Relaxed surfaces of DyNiGe (Pnma)

Miller indices refer to the conventional cell with roughly a = 6.9 Å, b = 4.2 Å, c = 7.2 Å. A slab's termination, or an adsorbate's site, needn't be the most stable one. Unless it was free, the lattice is the bulk crystal's, which may come from another functional.

A (101) slab (12 Dy, 12 Ge and 12 Ni atoms), relaxed in r2SCAN:
36
Lattice="4.2036 0 0 0 9.9909 0 0 0 28.3275" pbc="T T F"
Dy 3.153 9.091 7.746
Dy 1.051 4.123 7.762
Ge 3.153 2.092 7.851
Ni 1.051 7.201 8.344
Ge 3.153 6.137 8.488
Ni 1.051 1.252 8.573
Ni 3.153 3.959 9.708
Ge 1.051 9.082 9.76
Ni 3.153 8.01 10.419
Ge 1.051 3.041 10.54
Dy 3.153 0.997 10.669
Dy 1.051 6.041 10.725
Dy 3.153 3.845 12.644
Ge 3.153 6.887 12.695
Ni 1.051 1.877 12.772
Dy 1.051 8.92 12.782
Ni 1.051 6.025 13.597
Ge 3.153 0.973 13.653
Ge 1.051 3.801 14.675
Ni 3.153 8.741 14.731
Dy 3.153 5.845 15.546
Ni 3.153 2.898 15.555
Ge 1.051 7.879 15.633
Dy 1.051 0.929 15.684
Dy 3.153 8.724 17.602
Dy 1.051 3.778 17.659
Ge 3.153 1.734 17.787
Ni 1.051 6.755 17.909
Ni 1.051 0.815 18.62
Ge 3.153 5.683 18.568
Ni 3.153 3.522 19.755
Ge 1.051 8.628 19.84
Ni 3.153 7.565 19.984
Ge 1.051 2.683 20.476
Dy 3.153 0.652 20.565
Dy 1.051 5.674 20.581

A (201) slab (16 Dy, 16 Ge and 16 Ni atoms), relaxed in r2SCAN:
48
Lattice="4.2036 0 0 0 16.0052 0 0 0 27.5762" pbc="T T F"
Ge 3.153 13.362 8.115
Dy 3.153 0.366 8.278
Ni 1.051 14.406 8.324
Dy 3.153 7.962 8.443
Ge 1.051 9.795 8.847
Ni 3.153 10.998 8.754
Ge 3.153 3.152 9.244
Ni 1.051 2.084 9.615
Dy 1.051 5.035 9.804
Dy 1.051 12.489 10.074
Ge 1.051 15.745 10.235
Ni 1.051 7.817 10.438
Ni 3.153 14.538 10.494
Ge 3.153 6.78 11.164
Dy 3.153 9.824 11.203
Dy 3.153 1.318 11.627
Ni 3.153 4.342 11.641
Ge 1.051 3.286 12.241
Ge 3.153 12.734 12.247
Ni 1.051 11.644 12.849
Dy 1.051 14.652 12.975
Dy 1.051 6.176 13.109
Ge 1.051 9.2 13.144
Ni 3.153 8.052 13.665
Ni 1.051 1.44 13.911
Ge 3.153 0.293 14.433
Dy 3.153 3.317 14.467
Dy 3.153 10.846 14.601
Ni 3.153 13.854 14.727
Ge 3.153 6.206 15.335
Ge 1.051 12.764 15.33
Ni 1.051 5.151 15.936
Dy 1.051 8.175 15.95
Ge 1.051 2.713 16.413
Dy 1.051 15.674 16.373
Ni 3.153 1.676 17.138
Ni 1.051 10.96 17.082
Ge 3.153 9.753 17.342
Dy 3.153 13.009 17.502
Dy 3.153 4.458 17.772
Ni 3.153 7.409 17.962
Ge 1.051 6.34 18.332
Ge 3.153 15.703 18.73
Ni 1.051 14.5 18.822
Dy 1.051 1.531 19.134
Dy 1.051 9.127 19.298
Ni 3.153 11.092 19.253
Ge 1.051 12.136 19.461
